Relaxed structures from a DFT study of (CH3)3CNH2 adsorbed on Mo(110)

They can include metastable forms and reference structures, such as a clean host or a free molecule. Learned potentials proposed many of the starting structures, and made any amorphous part.

A slab (C4H11Mo64N), relaxed in rev-vdW-DF2 with the first 32 atoms held:
80
Lattice="10.9074 0 0 -3.6358 10.2836 0 0 0 25" pbc="T T F"
Mo 0 0 6
Mo 2.727 0 6
Mo 5.454 0 6
Mo 8.181 0 6
Mo -0.909 2.571 6
Mo 1.818 2.571 6
Mo 4.545 2.571 6
Mo 7.272 2.571 6
Mo -1.818 5.142 6
Mo 0.909 5.142 6
Mo 3.636 5.142 6
Mo 6.363 5.142 6
Mo -2.727 7.713 6
Mo 0 7.713 6
Mo 2.727 7.713 6
Mo 5.454 7.713 6
Mo 0.909 1.285 8.226
Mo 3.636 1.285 8.226
Mo 6.363 1.285 8.226
Mo 9.089 1.285 8.226
Mo 0 3.856 8.226
Mo 2.727 3.856 8.226
Mo 5.454 3.856 8.226
Mo 8.181 3.856 8.226
Mo -0.909 6.427 8.226
Mo 1.818 6.427 8.226
Mo 4.545 6.427 8.226
Mo 7.272 6.427 8.226
Mo -1.818 8.998 8.226
Mo 0.909 8.998 8.226
Mo 3.636 8.998 8.226
Mo 6.363 8.998 8.226
Mo -0.001 0.003 10.46
Mo 2.727 0.001 10.461
Mo 5.455 0.002 10.465
Mo 1.817 2.572 10.457
Mo 4.541 2.571 10.458
Mo 7.272 2.568 10.456
Mo 9.981 2.581 10.473
Mo -1.818 5.142 10.459
Mo 0.911 5.141 10.463
Mo 3.639 5.143 10.459
Mo 6.379 5.128 10.471
Mo -2.726 7.716 10.46
Mo 0 7.712 10.465
Mo 2.73 7.714 10.464
Mo 5.454 7.712 10.458
Mo 4.547 10.281 10.462
Mo 0.922 1.284 12.596
Mo 3.624 1.287 12.599
Mo 6.349 1.269 12.586
Mo 9.085 1.284 12.593
Mo 0.012 3.875 12.578
Mo 2.729 3.857 12.603
Mo 5.445 3.852 12.578
Mo -0.896 6.443 12.596
Mo 1.825 6.425 12.605
Mo 4.545 6.43 12.607
Mo 7.279 6.448 12.574
Mo -1.82 9.002 12.603
Mo 0.906 8.997 12.605
Mo 3.642 8.986 12.601
Mo 6.365 8.996 12.599
Mo 8.178 3.844 12.742
H 8.806 1.335 15.095
N 8.198 4.048 15.057
H 6.394 1.98 15.185
H 9.115 4.503 15.179
H 7.511 4.806 15.188
H 10.054 2.302 15.941
C 9.023 1.925 16.01
C 6.584 2.519 16.13
C 8.011 3.054 16.176
H 5.842 3.331 16.204
H 8.959 1.226 16.857
H 6.413 1.816 16.959
C 8.257 3.792 17.5
H 9.281 4.194 17.542
H 7.55 4.627 17.62
H 8.124 3.109 18.352

A slab (C4H11Mo64N), relaxed in rev-vdW-DF2 with the first 32 atoms held:
80
Lattice="10.9074 0 0 -3.6358 10.2836 0 0 0 25" pbc="T T F"
Mo 0 0 6
Mo 2.727 0 6
Mo 5.454 0 6
Mo 8.181 0 6
Mo -0.909 2.571 6
Mo 1.818 2.571 6
Mo 4.545 2.571 6
Mo 7.272 2.571 6
Mo -1.818 5.142 6
Mo 0.909 5.142 6
Mo 3.636 5.142 6
Mo 6.363 5.142 6
Mo -2.727 7.713 6
Mo 0 7.713 6
Mo 2.727 7.713 6
Mo 5.454 7.713 6
Mo 0.909 1.285 8.226
Mo 3.636 1.285 8.226
Mo 6.363 1.285 8.226
Mo 9.089 1.285 8.226
Mo 0 3.856 8.226
Mo 2.727 3.856 8.226
Mo 5.454 3.856 8.226
Mo 8.181 3.856 8.226
Mo -0.909 6.427 8.226
Mo 1.818 6.427 8.226
Mo 4.545 6.427 8.226
Mo 7.272 6.427 8.226
Mo -1.818 8.998 8.226
Mo 0.909 8.998 8.226
Mo 3.636 8.998 8.226
Mo 6.363 8.998 8.226
Mo 5.438 0.011 10.475
Mo 8.18 0.001 10.46
Mo -0.906 2.571 10.459
Mo 1.835 2.559 10.468
Mo 4.546 2.572 10.457
Mo 7.273 2.569 10.465
Mo -1.817 5.141 10.466
Mo 0.91 5.139 10.459
Mo 3.636 5.147 10.457
Mo 6.36 5.141 10.465
Mo -2.727 7.715 10.465
Mo 0.002 7.712 10.465
Mo 2.726 7.714 10.46
Mo 5.453 7.713 10.46
Mo -0.909 10.282 10.457
Mo 7.267 10.281 10.457
Mo 0.895 1.275 12.574
Mo 6.364 1.301 12.594
Mo 9.096 1.284 12.598
Mo -0.001 3.857 12.607
Mo 2.732 3.874 12.574
Mo 5.458 3.88 12.59
Mo 8.19 3.856 12.601
Mo -0.905 6.418 12.601
Mo 1.822 6.422 12.598
Mo 4.541 6.432 12.606
Mo 7.271 6.428 12.604
Mo -1.839 8.986 12.59
Mo 0.895 8.992 12.594
Mo 3.65 8.988 12.589
Mo 6.356 9 12.606
Mo 3.652 1.275 12.736
H 6.243 0.937 15.085
N 3.505 1.384 15.054
H 1.167 9.212 15.078
H 2.531 1.079 15.196
H 3.494 2.404 15.196
C 5.773 1.295 16.023
H 5.811 2.395 16.03
H -0.361 9.153 16.011
C 0.669 9.539 16.014
C 4.345 0.773 16.148
H 6.392 0.918 16.85
H 1.218 9.067 16.842
C 3.742 1.2 17.494
H 2.704 0.846 17.588
H 3.746 2.297 17.596
H 4.322 0.78 18.328

A slab (C4H11Mo64N), relaxed in rev-vdW-DF2 with the first 32 atoms held:
80
Lattice="10.9074 0 0 -3.6358 10.2836 0 0 0 25" pbc="T T F"
Mo 0 0 6
Mo 2.727 0 6
Mo 5.454 0 6
Mo 8.181 0 6
Mo -0.909 2.571 6
Mo 1.818 2.571 6
Mo 4.545 2.571 6
Mo 7.272 2.571 6
Mo -1.818 5.142 6
Mo 0.909 5.142 6
Mo 3.636 5.142 6
Mo 6.363 5.142 6
Mo -2.727 7.713 6
Mo 0 7.713 6
Mo 2.727 7.713 6
Mo 5.454 7.713 6
Mo 0.909 1.285 8.226
Mo 3.636 1.285 8.226
Mo 6.363 1.285 8.226
Mo 9.089 1.285 8.226
Mo 0 3.856 8.226
Mo 2.727 3.856 8.226
Mo 5.454 3.856 8.226
Mo 8.181 3.856 8.226
Mo -0.909 6.427 8.226
Mo 1.818 6.427 8.226
Mo 4.545 6.427 8.226
Mo 7.272 6.427 8.226
Mo -1.818 8.998 8.226
Mo 0.909 8.998 8.226
Mo 3.636 8.998 8.226
Mo 6.363 8.998 8.226
Mo 0.001 0.005 10.457
Mo 2.724 0 10.465
Mo 5.454 -0.001 10.466
Mo -0.91 2.572 10.46
Mo 1.817 2.571 10.459
Mo 4.544 2.574 10.465
Mo 7.274 2.571 10.465
Mo 0.908 5.142 10.46
Mo 3.632 5.139 10.457
Mo 6.362 5.14 10.457
Mo 9.074 5.153 10.475
Mo -2.726 7.713 10.458
Mo 0.001 7.711 10.465
Mo 2.73 7.713 10.459
Mo 5.471 7.7 10.468
Mo 4.545 10.281 10.459
Mo 0.905 1.29 12.606
Mo 3.635 1.286 12.604
Mo 6.366 1.276 12.601
Mo 9.093 1.28 12.599
Mo 0.014 3.845 12.589
Mo 5.433 3.845 12.591
Mo 8.166 3.849 12.592
Mo 2.721 3.858 12.606
Mo -0.907 6.441 12.595
Mo 1.826 6.426 12.598
Mo 4.533 6.416 12.575
Mo -1.813 9.023 12.589
Mo 0.919 8.998 12.601
Mo 3.634 8.999 12.607
Mo 6.369 9.016 12.574
Mo 7.287 6.418 12.736
H -1.015 5.989 15.041
H 8.373 4.038 15.1
N 7.169 6.539 15.056
H 6.192 6.257 15.213
H 7.183 7.561 15.187
C 7.914 4.403 16.041
C -1.454 6.389 15.979
H -1.375 7.487 15.961
H 6.87 4.055 16.071
C 8.012 5.921 16.144
H -0.83 6.007 16.801
H 8.466 3.928 16.866
C 7.456 6.396 17.494
H 6.406 6.086 17.618
H 7.505 7.493 17.574
H 8.037 5.968 18.323

A slab (C4H11Mo64N), relaxed in rev-vdW-DF2 with the first 32 atoms held:
80
Lattice="10.9074 0 0 -3.6358 10.2836 0 0 0 25" pbc="T T F"
Mo 0 0 6
Mo 2.727 0 6
Mo 5.454 0 6
Mo 8.181 0 6
Mo -0.909 2.571 6
Mo 1.818 2.571 6
Mo 4.545 2.571 6
Mo 7.272 2.571 6
Mo -1.818 5.142 6
Mo 0.909 5.142 6
Mo 3.636 5.142 6
Mo 6.363 5.142 6
Mo -2.727 7.713 6
Mo 0 7.713 6
Mo 2.727 7.713 6
Mo 5.454 7.713 6
Mo 0.909 1.285 8.226
Mo 3.636 1.285 8.226
Mo 6.363 1.285 8.226
Mo 9.089 1.285 8.226
Mo 0 3.856 8.226
Mo 2.727 3.856 8.226
Mo 5.454 3.856 8.226
Mo 8.181 3.856 8.226
Mo -0.909 6.427 8.226
Mo 1.818 6.427 8.226
Mo 4.545 6.427 8.226
Mo 7.272 6.427 8.226
Mo -1.818 8.998 8.226
Mo 0.909 8.998 8.226
Mo 3.636 8.998 8.226
Mo 6.363 8.998 8.226
Mo -0.001 0.001 10.457
Mo 2.723 0 10.458
Mo 8.163 0.01 10.473
Mo -0.907 2.57 10.463
Mo 1.821 2.572 10.459
Mo 4.561 2.558 10.471
Mo 7.272 2.571 10.459
Mo -1.818 5.141 10.465
Mo 0.912 5.143 10.465
Mo 3.636 5.141 10.458
Mo 6.363 5.145 10.459
Mo -2.727 7.714 10.461
Mo 0.001 7.715 10.465
Mo 2.729 7.71 10.462
Mo 5.453 7.716 10.46
Mo 1.818 10.281 10.456
Mo 0.911 1.286 12.603
Mo 3.627 1.281 12.578
Mo 9.102 1.304 12.578
Mo 0.007 3.854 12.605
Mo 2.727 3.859 12.606
Mo 5.461 3.877 12.574
Mo 8.193 3.873 12.596
Mo -0.911 6.426 12.605
Mo 1.824 6.415 12.601
Mo 4.546 6.426 12.599
Mo 7.269 6.431 12.603
Mo -1.83 8.999 12.599
Mo 0.895 8.982 12.585
Mo 3.631 8.997 12.594
Mo 6.375 8.997 12.596
Mo 6.359 1.274 12.741
N 6.385 1.482 15.057
H 3.314 9.04 15.087
H 7.303 1.933 15.176
H 5.701 2.242 15.189
H 0.911 9.736 15.195
H 4.589 9.99 15.915
C 3.553 9.628 15.997
C 1.124 10.259 16.144
C 6.196 0.488 16.176
H 4.033 0.799 16.238
H 3.491 8.931 16.846
H 0.954 9.55 16.967
C 6.467 1.219 17.499
H 7.499 1.601 17.532
H 5.778 2.068 17.627
H 6.329 0.538 18.352

A slab (C4H11Mo64N), relaxed in rev-vdW-DF2 with the first 32 atoms held:
80
Lattice="10.9074 0 0 -3.6358 10.2836 0 0 0 25" pbc="T T F"
Mo 0 0 6
Mo 2.727 0 6
Mo 5.454 0 6
Mo 8.181 0 6
Mo -0.909 2.571 6
Mo 1.818 2.571 6
Mo 4.545 2.571 6
Mo 7.272 2.571 6
Mo -1.818 5.142 6
Mo 0.909 5.142 6
Mo 3.636 5.142 6
Mo 6.363 5.142 6
Mo -2.727 7.713 6
Mo 0 7.713 6
Mo 2.727 7.713 6
Mo 5.454 7.713 6
Mo 0.909 1.285 8.226
Mo 3.636 1.285 8.226
Mo 6.363 1.285 8.226
Mo 9.089 1.285 8.226
Mo 0 3.856 8.226
Mo 2.727 3.856 8.226
Mo 5.454 3.856 8.226
Mo 8.181 3.856 8.226
Mo -0.909 6.427 8.226
Mo 1.818 6.427 8.226
Mo 4.545 6.427 8.226
Mo 7.272 6.427 8.226
Mo -1.818 8.998 8.226
Mo 0.909 8.998 8.226
Mo 3.636 8.998 8.226
Mo 6.363 8.998 8.226
Mo 0 0.001 10.459
Mo 2.729 -0.001 10.463
Mo 5.457 0.001 10.46
Mo -0.909 2.574 10.459
Mo 1.818 2.57 10.464
Mo 4.548 2.573 10.465
Mo 7.272 2.57 10.458
Mo -1.819 5.146 10.46
Mo 0.909 5.143 10.461
Mo 3.637 5.144 10.465
Mo 6.364 5.139 10.463
Mo -0.001 7.713 10.457
Mo 2.722 7.713 10.458
Mo 5.453 7.711 10.456
Mo 8.162 7.722 10.474
Mo 4.561 10.271 10.471
Mo 0.922 1.303 12.595
Mo 3.643 1.284 12.606
Mo 6.362 1.289 12.606
Mo 9.098 1.305 12.575
Mo 5.459 3.844 12.601
Mo -0.003 3.86 12.603
Mo 2.725 3.855 12.605
Mo 8.182 3.853 12.598
Mo -0.896 6.426 12.597
Mo 1.806 6.429 12.599
Mo 4.529 6.41 12.583
Mo 7.267 6.424 12.596
Mo -1.802 9.016 12.575
Mo 0.911 8.999 12.603
Mo 3.63 8.992 12.58
Mo 6.354 8.993 12.74
H 6.829 6.432 15.044
N 6.432 9.184 15.056
H 4.476 7.283 15.212
H 7.373 9.59 15.164
H 5.789 9.976 15.203
H 8.182 7.294 15.849
C 7.129 6.993 15.954
C 4.746 7.768 16.167
C 6.211 8.191 16.17
H 4.075 8.632 16.3
H 7.046 6.288 16.795
H 4.554 7.052 16.979
C 6.559 8.889 17.494
H 7.612 9.209 17.504
H 5.925 9.775 17.648
H 6.402 8.206 18.341
